Relaxed structures: F-43m ScPdSb(110) on Fm-3m Xe(100)

2 cells of ScPdSb(110) on 3 of Xe(100), with [1-10] along [011]; the film is strained by +2.6% and −3.3% in the plane and −0.1% along its normal. The learned potential PET-MAD placed the film on the substrate, for up to three pairs of terminations. DFT then relaxed up to 6 Å on each side of the interface, with the rest of the substrate held and the rest of the film rigid, and the same atoms of each slab alone.

The interface (20 Pd, 20 Sb, 20 Sc and 18 Xe atoms), relaxed in r2SCAN+rVV10:
78
Lattice="4.3282 0 0 0 12.9845 0 0 0 53.76" pbc="T T F"
Xe 2.141 2.17 6.996
Xe 2.141 6.498 6.996
Xe 2.141 10.826 6.996
Xe 4.317 4.323 10.154
Xe 4.317 8.651 10.154
Xe 4.317 12.979 10.154
Xe 2.164 2.164 13.274
Xe 2.164 6.492 13.274
Xe 2.164 10.82 13.274
Xe 0 0 16.334
Xe 0 4.328 16.334
Xe 0 8.656 16.334
Xe 2.131 2.014 19.382
Xe 2.145 6.548 19.384
Xe 4.083 10.67 20.548
Xe 4.162 4.2 22.397
Xe 1.975 0.676 23.344
Xe 1.952 7.696 23.363
Sb 1.646 4.117 26.364
Sb 1.633 10.61 26.4
Sc 1.647 0.754 26.578
Pd 3.811 2.394 26.646
Sc 1.64 7.25 26.579
Pd 3.8 8.888 26.661
Sb 3.806 0.752 28.735
Sc 3.806 3.981 28.689
Sb 3.804 7.237 28.736
Sc 3.802 10.48 28.702
Pd 1.641 5.637 28.761
Pd 1.64 12.137 28.773
Sc 1.641 0.741 30.973
Pd 3.804 2.358 30.966
Sb 1.64 4.012 30.962
Sc 1.64 7.227 30.969
Pd 3.804 8.846 30.966
Sb 1.639 10.504 30.967
Sb 3.805 0.762 33.2
Sc 3.803 3.971 33.2
Pd 1.642 5.606 33.2
Sb 3.805 7.255 33.2
Sc 3.803 10.463 33.2
Pd 1.642 12.098 33.2
Sc 1.639 0.725 35.436
Pd 3.806 2.36 35.435
Sb 1.641 4.009 35.436
Sc 1.639 7.217 35.436
Pd 3.806 8.852 35.435
Sb 1.641 10.501 35.436
Sb 3.805 0.762 37.672
Sc 3.803 3.971 37.672
Pd 1.642 5.606 37.671
Sb 3.805 7.255 37.672
Sc 3.803 10.463 37.672
Pd 1.642 12.098 37.671
Sc 1.639 0.725 39.908
Pd 3.806 2.36 39.907
Sb 1.641 4.009 39.907
Sc 1.639 7.217 39.908
Pd 3.806 8.852 39.907
Sb 1.641 10.501 39.907
Sb 3.805 0.762 42.143
Sc 3.803 3.971 42.144
Pd 1.642 5.606 42.143
Sb 3.805 7.255 42.143
Sc 3.803 10.463 42.144
Pd 1.642 12.098 42.143
Pd 3.807 2.36 44.348
Pd 3.807 8.852 44.348
Sc 1.643 0.741 44.408
Sb 1.641 3.999 44.375
Sc 1.643 7.233 44.408
Sb 1.641 10.491 44.375
Sc 3.806 3.997 46.509
Pd 1.644 5.659 46.49
Sc 3.806 10.489 46.509
Pd 1.644 12.152 46.49
Sb 3.806 0.859 46.765
Sb 3.806 7.351 46.765

The strained slab of F-43m ScPdSb(110) alone (20 Pd, 20 Sb and 20 Sc atoms), relaxed in r2SCAN+rVV10:
60
Lattice="4.3282 0 0 0 12.9845 0 0 0 33.6" pbc="T T F"
Sb 1.636 4.118 6.606
Sb 1.636 10.611 6.606
Sc 1.636 0.761 6.827
Sc 1.635 7.253 6.827
Pd 3.8 2.394 6.892
Pd 3.8 8.886 6.892
Sc 3.799 3.988 8.933
Sc 3.799 10.48 8.933
Sb 3.799 0.752 8.977
Pd 1.635 5.643 9.004
Sb 3.799 7.245 8.977
Pd 1.635 12.135 9.004
Sc 1.635 0.738 11.211
Pd 3.798 2.358 11.207
Sb 1.634 4.012 11.203
Sc 1.634 7.231 11.211
Pd 3.798 8.851 11.207
Sb 1.634 10.505 11.203
Sb 3.798 0.765 13.438
Sc 3.797 3.974 13.439
Pd 1.635 5.609 13.438
Sb 3.798 7.258 13.438
Sc 3.797 10.466 13.439
Pd 1.635 12.101 13.438
Sc 1.633 0.728 15.675
Pd 3.8 2.363 15.674
Sb 1.634 4.011 15.674
Sc 1.633 7.22 15.675
Pd 3.8 8.855 15.674
Sb 1.634 10.504 15.674
Sb 3.798 0.765 17.91
Sc 3.797 3.974 17.91
Pd 1.635 5.609 17.91
Sb 3.798 7.258 17.91
Sc 3.797 10.466 17.91
Pd 1.635 12.101 17.91
Sc 1.633 0.728 20.146
Pd 3.8 2.363 20.146
Sb 1.634 4.011 20.146
Sc 1.633 7.22 20.146
Pd 3.8 8.855 20.146
Sb 1.634 10.504 20.146
Sb 3.798 0.765 22.382
Sc 3.797 3.974 22.382
Pd 1.635 5.609 22.382
Sb 3.798 7.258 22.382
Sc 3.797 10.466 22.382
Pd 1.635 12.101 22.382
Sc 1.637 0.743 24.647
Pd 3.8 2.363 24.587
Sb 1.635 4.002 24.613
Sc 1.637 7.236 24.647
Pd 3.8 8.855 24.587
Sb 1.635 10.494 24.613
Sc 3.799 4 26.747
Pd 1.637 5.662 26.729
Sc 3.799 10.492 26.747
Pd 1.637 12.155 26.729
Sb 3.799 0.862 27.004
Sb 3.799 7.354 27.004
